Relaxed structures from a DFT study of these cases:
- Ru (P63/mmc)
- pseudomorphic Ru on Nb(110)

They can include metastable forms and reference structures, such as a clean host or a free molecule. Learned potentials proposed many of the starting structures, and made any amorphous part.

Whole layers (Nb8Ru, net moment 0.8 μB), relaxed in r2SCAN+rVV10 with the first 2 atoms held:
9
Lattice="2.8524 0 0 1.9016 2.6893 0 0 0 38.3" pbc="T T F"
Nb 0 0 2
Nb 0.951 1.345 4.329
Nb 2.854 0.003 6.652
Nb 0.958 1.354 8.975
Nb 0.012 0.015 11.308
Nb 0.967 1.365 13.632
Nb 0.018 0.024 15.949
Nb 0.97 1.368 18.322
Ru 0.019 0.024 20.263

Whole layers (Nb8Ru), relaxed in PBEsol with the first 2 atoms held:
9
Lattice="2.8331 0 0 1.8887 2.6711 0 0 0 38.0407" pbc="T T F"
Nb 0 0 1.986
Nb 0.944 1.336 4.3
Nb 1.89 2.67 6.613
Nb 0.947 1.333 8.922
Nb 1.891 2.667 11.238
Nb 0.947 1.329 13.552
Nb 1.891 2.665 15.863
Nb 0.946 1.329 18.213
Ru 1.89 2.665 20.131

Whole layers (Nb8Ru), relaxed in rev-vdW-DF2 with the first 2 atoms held:
9
Lattice="2.8514 0 0 1.9009 2.6883 0 0 0 38.2862" pbc="T T F"
Nb 0 0 1.999
Nb 0.951 1.344 4.327
Nb 1.901 2.688 6.655
Nb 0.951 1.342 8.977
Nb 1.901 2.685 11.307
Nb 0.95 1.339 13.636
Nb 1.899 2.683 15.959
Nb 0.948 1.339 18.322
Ru 1.898 2.683 20.254

Whole layers (Nb8Ru), relaxed in RPBE with the first 2 atoms held:
9
Lattice="2.8831 0 0 1.9221 2.7182 0 0 0 38.7117" pbc="T T F"
Nb 0 0 2.022
Nb 0.961 1.359 4.376
Nb 4.803 2.716 6.724
Nb 0.959 1.355 9.07
Nb 1.92 2.712 11.428
Nb 0.959 1.351 13.78
Nb 1.919 2.709 16.125
Nb 0.958 1.349 18.517
Ru 1.919 2.708 20.451

Whole layers (Nb8Ru2, net moment 1.2 μB), relaxed in r2SCAN+rVV10 with the first 2 atoms held:
10
Lattice="2.8524 0 0 1.9016 2.6893 0 0 0 38.3" pbc="T T F"
Nb 0 0 2
Nb 0.951 1.345 4.329
Nb 1.902 2.689 6.652
Nb 0.952 1.342 8.974
Nb 1.906 2.683 11.299
Nb 0.953 1.338 13.63
Nb 2.841 0.001 15.946
Nb 3.753 1.372 18.272
Ru 2.704 0.097 20.358
Ru 1.308 1.084 22.22

Whole layers (Nb8Ru2, net moment 3.1 μB), relaxed in r2SCAN+rVV10 with the first 2 atoms held:
10
Lattice="2.8524 0 0 1.9016 2.6893 0 0 0 38.3" pbc="T T F"
Nb 0 0 2
Nb 0.951 1.345 4.329
Nb 1.903 2.689 6.651
Nb 0.954 1.345 8.976
Nb 0.005 0.001 11.303
Nb 0.958 1.347 13.633
Nb 0.008 0.003 15.955
Nb 0.96 1.349 18.265
Ru 0.01 0.006 20.341
Ru 0.961 1.35 22.324

Whole layers (Nb8Ru2), relaxed in PBEsol with the first 2 atoms held:
10
Lattice="2.8331 0 0 1.8887 2.6711 0 0 0 38.0407" pbc="T T F"
Nb 0 0 1.987
Nb 0.944 1.336 4.3
Nb 1.889 2.67 6.613
Nb 0.946 1.333 8.921
Nb 1.892 2.668 11.231
Nb 0.948 1.333 13.543
Nb 2.828 0.002 15.851
Nb 3.725 1.371 18.178
Ru 2.693 0.096 20.25
Ru 1.326 1.063 22.109

Whole layers (Nb8Ru2), relaxed in rev-vdW-DF2 with the first 2 atoms held:
10
Lattice="2.8514 0 0 1.9009 2.6883 0 0 0 38.2862" pbc="T T F"
Nb 0 0 1.999
Nb 0.951 1.344 4.327
Nb 0.001 0 6.656
Nb 0.954 1.344 8.978
Nb 1.907 2.687 11.302
Nb 0.956 1.344 13.63
Nb 2.849 0.005 15.952
Nb 3.751 1.384 18.292
Ru 2.711 0.103 20.375
Ru 1.338 1.075 22.252

Whole layers (Nb8Ru2, net moment 0.2 μB), relaxed in RPBE with the first 2 atoms held:
10
Lattice="2.8831 0 0 1.9221 2.7182 0 0 0 38.7117" pbc="T T F"
Nb 0 0 2.021
Nb 0.961 1.359 4.376
Nb 0.002 0 6.725
Nb 0.967 1.36 9.071
Nb 0.011 0.002 11.422
Nb 0.973 1.361 13.776
Nb 0.005 0.006 16.118
Nb 3.797 1.401 18.482
Ru 2.742 0.106 20.581
Ru 1.354 1.089 22.469

Whole layers (Nb8Ru3, net moment 0.7 μB), relaxed in r2SCAN+rVV10 with the first 2 atoms held:
11
Lattice="2.8524 0 0 1.9016 2.6893 0 0 0 38.3" pbc="T T F"
Nb 0 0 2
Nb 0.951 1.345 4.329
Nb 1.901 2.687 6.651
Nb 0.95 1.339 8.976
Nb 1.898 2.68 11.308
Nb 0.945 1.332 13.629
Nb 1.894 2.674 15.965
Nb 3.765 1.35 18.288
Ru 2.796 0.017 20.348
Ru 1.397 1.007 22.33
Ru 2.818 0.001 24.172

Whole layers (Nb8Ru3, net moment 0.2 μB), relaxed in PBEsol with the first 2 atoms held:
11
Lattice="2.8331 0 0 1.8887 2.6711 0 0 0 38.0407" pbc="T T F"
Nb 0 0 1.987
Nb 0.944 1.336 4.3
Nb 1.89 2.67 6.611
Nb 0.948 1.334 8.92
Nb 1.894 2.665 11.236
Nb 0.946 1.331 13.541
Nb 4.718 2.668 15.866
Nb 3.735 1.356 18.173
Ru 2.767 0.038 20.229
Ru 1.376 1.021 22.204
Ru 2.756 0.044 24.049

Whole layers (Nb8Ru3, net moment 0.2 μB), relaxed in rev-vdW-DF2 with the first 2 atoms held:
11
Lattice="2.8514 0 0 1.9009 2.6883 0 0 0 38.2862" pbc="T T F"
Nb 0 0 1.999
Nb 0.951 1.344 4.327
Nb 1.901 2.687 6.655
Nb 0.951 1.34 8.978
Nb 1.902 2.682 11.308
Nb 0.946 1.337 13.628
Nb 4.743 2.682 15.967
Nb 3.756 1.363 18.289
Ru 2.779 0.037 20.357
Ru 1.383 1.024 22.348
Ru 2.773 0.041 24.209

Whole layers (Nb8Ru3, net moment 0.6 μB), relaxed in RPBE with the first 2 atoms held:
11
Lattice="2.8831 0 0 1.9221 2.7182 0 0 0 38.7117" pbc="T T F"
Nb 0 0 2.021
Nb 0.961 1.359 4.376
Nb 1.923 2.715 6.724
Nb 0.962 1.351 9.072
Nb 1.924 2.705 11.428
Nb 0.96 1.343 13.774
Nb 1.919 2.699 16.137
Nb 3.804 1.365 18.484
Ru 2.818 0.023 20.56
Ru 1.415 1.016 22.577
Ru 2.827 0.017 24.445

Whole layers (Nb8Ru), relaxed in r2SCAN+rVV10 with the first 2 atoms held:
9
Lattice="2.8524 0 0 1.9016 2.6893 0 0 0 38.3" pbc="T T F"
Nb 0 0 2
Nb 0.951 1.345 4.329
Nb 0.001 0.001 6.649
Nb 0.954 1.347 8.98
Nb 0.004 0.004 11.305
Nb 0.956 1.349 13.623
Nb 0.005 0.005 15.947
Ru 0.956 1.35 18.036
Nb 0.005 0.006 20.018

Whole layers (Nb8Ru), relaxed in PBEsol with the first 2 atoms held:
9
Lattice="2.8331 0 0 1.8887 2.6711 0 0 0 38.0407" pbc="T T F"
Nb 0 0 1.986
Nb 0.944 1.336 4.3
Nb 1.888 2.67 6.61
Nb 3.775 1.333 8.923
Nb 4.718 2.667 11.23
Nb 3.773 1.331 13.538
Nb 4.717 2.666 15.852
Ru 3.773 1.331 17.943
Nb 4.717 2.666 19.923

Whole layers (Nb8Ru), relaxed in rev-vdW-DF2 with the first 2 atoms held:
9
Lattice="2.8514 0 0 1.9009 2.6883 0 0 0 38.2862" pbc="T T F"
Nb 0 0 1.999
Nb 0.951 1.344 4.327
Nb 0.001 0.001 6.653
Nb 0.952 1.347 8.981
Nb 0.003 0.003 11.304
Nb 0.954 1.347 13.627
Nb 0.004 0.002 15.953
Ru 0.955 1.346 18.059
Nb 0.005 0.002 20.055

Whole layers (Nb8Ru), relaxed in RPBE with the first 2 atoms held:
9
Lattice="2.8831 0 0 1.9221 2.7182 0 0 0 38.7117" pbc="T T F"
Nb 0 0 2.022
Nb 0.961 1.359 4.376
Nb 2.883 0.001 6.721
Nb 3.843 1.36 9.074
Nb 2.881 0 11.425
Nb 3.842 1.359 13.77
Nb 4.803 2.718 16.116
Ru 3.843 1.359 18.244
Nb 2.882 0 20.244
